Relaxed surfaces of Bi2SbTe (R-3m)

Miller indices refer to the conventional cell with roughly a = 4.4 Å, c = 23.3 Å. A slab's termination, or an adsorbate's site, needn't be the most stable one. Unless it was free, the lattice is the bulk crystal's, which may come from another functional.

A (10-14) slab (10 Bi, 5 Sb and 5 Te atoms), relaxed in r2SCAN+rVV10 with the first 4 atoms held:
20
Lattice="4.4672 0 0 0 9.0898 0 0 0 27.2901" pbc="T T F"
Sb 2.234 2.195 13.645
Te 2.234 6.74 13.645
Bi 0 9.077 13.601
Bi 0 4.404 13.689
Te 2.234 1.764 7.267
Bi 0 4.407 7.3
Sb 2.234 6.37 7.328
Bi 0 8.842 7.251
Sb 0 8.76 10.34
Te 0 4.178 10.421
Bi 2.234 6.604 10.354
Bi 2.234 1.907 10.515
Bi 2.234 2.484 16.775
Te 0 0.212 16.869
Sb 0 4.721 16.95
Bi 2.234 6.877 16.936
Te 2.234 2.627 20.023
Bi 0 4.638 20.039
Sb 2.234 7.11 19.962
Bi 0 9.074 19.991

A (10-17) slab (28 Bi, 14 Sb and 14 Te atoms), relaxed in r2SCAN+rVV10 with the first 26 atoms held:
56
Lattice="4.4672 0 0 0 23.4523 0 0 0 31.7448" pbc="T T F"
Te 2.234 1.396 12.169
Te 0 13.122 12.169
Bi 2.234 10.885 12.846
Bi 0 22.611 12.846
Sb 0 8.748 13.403
Sb 2.234 20.474 13.403
Bi 2.234 6.611 13.961
Bi 0 18.337 13.961
Te 0 4.374 14.638
Te 2.234 16.1 14.638
Bi 2.234 2.137 15.315
Bi 0 13.863 15.315
Sb 0 0 15.872
Sb 2.234 11.726 15.872
Bi 0 9.589 16.43
Bi 2.234 21.315 16.43
Te 2.234 7.352 17.107
Te 0 19.078 17.107
Bi 0 5.116 17.784
Bi 2.234 16.842 17.784
Sb 2.234 2.978 18.342
Sb 0 14.704 18.342
Bi 0 0.841 18.899
Bi 2.234 12.567 18.899
Te 0 10.33 19.576
Te 2.234 22.057 19.576
Te 0 7.141 7.384
Bi 2.234 5.194 7.86
Bi 0 16.966 8.077
Sb 2.234 14.897 8.394
Sb 0 2.749 8.555
Bi 2.234 0.839 9.156
Bi 0 12.618 9.206
Te 2.234 10.415 9.623
Te 0 21.733 9.804
Bi 0 8.183 10.277
Bi 2.234 19.686 10.295
Sb 2.234 5.908 10.839
Sb 0 17.472 10.983
Bi 0 3.81 11.357
Bi 2.234 15.418 11.381
Bi 2.234 8.034 20.364
Bi 0 19.642 20.387
Sb 0 5.98 20.762
Sb 2.234 17.544 20.906
Bi 2.234 3.766 21.45
Bi 0 15.269 21.468
Te 0 1.719 21.941
Te 2.234 13.037 22.121
Bi 0 10.834 22.539
Bi 2.234 22.614 22.588
Sb 0 20.704 23.19
Sb 2.234 8.555 23.351
Bi 0 6.486 23.668
Bi 2.234 18.259 23.885
Te 0 16.312 24.361

A (1 0 -1 10) slab (14 Bi, 7 Sb and 7 Te atoms), relaxed in r2SCAN+rVV10 with the first 12 atoms held:
28
Lattice="4.4672 0 0 0 14.9102 0 0 0 28.9573" pbc="T T F"
Te 0 5.635 12.018
Sb 2.234 13.09 12.018
Bi 0 11.075 12.921
Bi 2.234 3.542 13.056
Sb 0 1.526 13.96
Te 2.234 8.981 13.96
Bi 2.234 14.421 14.863
Bi 0 6.888 14.998
Sb 2.234 4.872 15.901
Te 0 12.327 15.901
Bi 0 2.857 16.805
Bi 2.234 10.234 16.94
Bi 0 8.6 7.312
Sb 2.234 6.689 8.061
Bi 2.234 12.039 9.209
Bi 0 4.455 9.286
Te 2.234 2.373 9.992
Sb 0 9.992 9.955
Bi 2.234 7.822 10.836
Bi 0 0.225 11.15
Te 2.234 0.735 17.662
Sb 0 8.272 17.826
Bi 0 13.416 18.818
Bi 2.234 6.056 18.874
Te 0 4.13 19.641
Sb 2.234 11.552 19.649
Bi 0 9.372 20.704
Te 2.234 7.486 21.552

A (01-15) slab (24 Bi, 12 Sb and 12 Te atoms), relaxed in r2SCAN+rVV10 with the first 22 atoms held:
48
Lattice="4.4672 0 0 0 19.7576 0 0 0 32.0461" pbc="T T F"
Bi 2.234 7.871 12.308
Bi 0 17.749 12.308
Sb 2.234 4.829 13.092
Sb 0 14.707 13.092
Bi 2.234 1.787 13.876
Bi 0 11.665 13.876
Te 0 8.505 14.558
Te 2.234 18.384 14.558
Bi 0 5.346 15.239
Bi 2.234 15.224 15.239
Sb 0 2.304 16.023
Sb 2.234 12.182 16.023
Bi 2.234 9.14 16.807
Bi 0 19.019 16.807
Te 2.234 5.98 17.489
Te 0 15.859 17.489
Bi 2.234 2.82 18.171
Bi 0 12.699 18.171
Sb 0 9.657 18.954
Sb 2.234 19.536 18.954
Bi 0 6.615 19.738
Bi 2.234 16.494 19.738
Sb 0 0.193 7.194
Bi 0 17.143 8.01
Bi 2.234 8.626 8.112
Te 2.234 3.694 8.699
Te 0 13.482 8.677
Bi 2.234 0.751 9.112
Bi 0 10.414 9.301
Sb 2.234 17.149 10.087
Sb 0 7.312 10.209
Bi 2.234 14.134 10.684
Bi 0 4.228 10.768
Te 0 1.13 11.718
Te 2.234 11.012 11.815
Te 0 3.474 20.232
Te 2.234 13.356 20.328
Bi 2.234 10.258 21.278
Bi 0 0.352 21.362
Sb 2.234 7.174 21.838
Sb 0 17.094 21.959
Bi 2.234 4.072 22.745
Bi 0 13.735 22.934
Te 0 10.791 23.347
Te 2.234 1.004 23.369
Bi 0 5.86 23.934
Bi 2.234 17.101 24.036
Sb 2.234 14.293 24.852
